Relaxed structures: YAs on InAlP2(001)

The contact is strained to fit the semiconductor's face, in one or more orientations, and the learned potential PET-MAD chose the terminations. DFT then relaxed each cell, with the semiconductor's middle held.

A periodic cell with two interfaces (Al16As13In16P35Y20), relaxed in r2SCAN:
100
Lattice="8.0236 0 0 0 8.0236 0 2.3497 -2.0385 36.258" pbc="T T T"
P 2.006 0 0
P 6.018 0 0
P 2.006 4.012 0
P 6.018 4.012 0
In 2.006 2.006 1.552
In 6.018 2.006 1.552
In 2.006 6.018 1.552
In 6.018 6.018 1.552
P 4.012 2.006 3.104
P 8.024 2.006 3.104
P 4.012 6.018 3.104
P 8.024 6.018 3.104
Al 4.012 0 4.398
Al 8.024 0 4.398
Al 4.012 4.012 4.398
Al 8.024 4.012 4.398
P 2.013 -0.003 5.706
P 6.013 -0.006 5.69
P 2.013 4.008 5.701
P 6.012 4.005 5.682
In 6.009 2.003 7.231
In 6.009 6.005 7.23
In 2.056 2.005 7.26
In 2.056 6.011 7.26
P 8.043 2.004 8.784
P 8.043 5.996 8.784
P 4.032 1.999 8.889
P 4.032 6.001 8.889
Al 7.434 -0.013 9.914
Al 4.768 -0.013 10.019
Al 4.783 3.999 10.025
Al 7.474 3.998 9.98
As 8.306 -0.026 12.233
P 8.297 3.987 12.236
P 4.224 -0.026 12.332
P 4.226 3.986 12.339
Y 2.287 2.001 12.359
Y 6.243 1.996 12.425
Y 2.288 5.971 12.355
Y 6.242 5.975 12.423
Y 4.247 -0.026 15.24
As 2.239 1.978 15.171
As 6.26 1.98 15.208
Y 4.246 3.983 15.25
Y 8.265 3.983 15.236
As 2.239 5.991 15.168
As 6.26 5.989 15.205
Y 8.263 -0.026 15.262
As 4.25 -0.031 18.131
As 8.261 -0.031 18.135
Y 2.247 1.977 18.122
Y 6.254 1.977 18.143
As 4.25 3.984 18.135
As 8.262 3.983 18.126
Y 2.246 5.988 18.111
Y 6.254 5.988 18.133
Y 4.248 -0.027 21.016
Y 8.264 -0.027 21.019
Y 4.248 3.98 21.018
Y 8.264 3.98 21.013
As 2.242 1.977 21.06
As 6.255 1.977 21.07
As 2.241 5.989 21.055
As 6.254 5.989 21.065
Y 2.234 1.976 23.846
Y 2.223 5.988 23.834
Y 6.236 5.988 23.843
Y 6.245 1.976 23.855
P 4.233 0.007 23.997
P 8.246 0.007 23.998
P 4.233 3.946 23.996
P 8.246 3.945 23.996
In 4.365 -0.617 26.515
In 8.376 -0.618 26.515
In 4.365 4.569 26.515
In 8.377 4.568 26.515
P 2.36 -0.007 27.953
P 6.372 -0.007 27.953
P 2.36 3.958 27.953
P 6.372 3.957 27.954
Al 2.366 1.975 29.26
Al 6.378 1.975 29.26
Al 2.351 5.987 29.266
Al 6.363 5.987 29.267
P 4.369 1.974 30.56
P 8.381 1.974 30.561
P 4.356 5.985 30.566
P 8.368 5.986 30.566
In 4.356 -0.033 32.118
In 8.367 -0.033 32.118
In 4.356 3.979 32.118
In 8.367 3.979 32.118
P 2.35 -0.033 33.67
P 6.361 -0.033 33.67
P 2.35 3.979 33.67
P 6.361 3.979 33.67
Al 2.35 1.973 34.964
Al 6.361 1.973 34.964
Al 2.35 5.985 34.964
Al 6.361 5.985 34.964
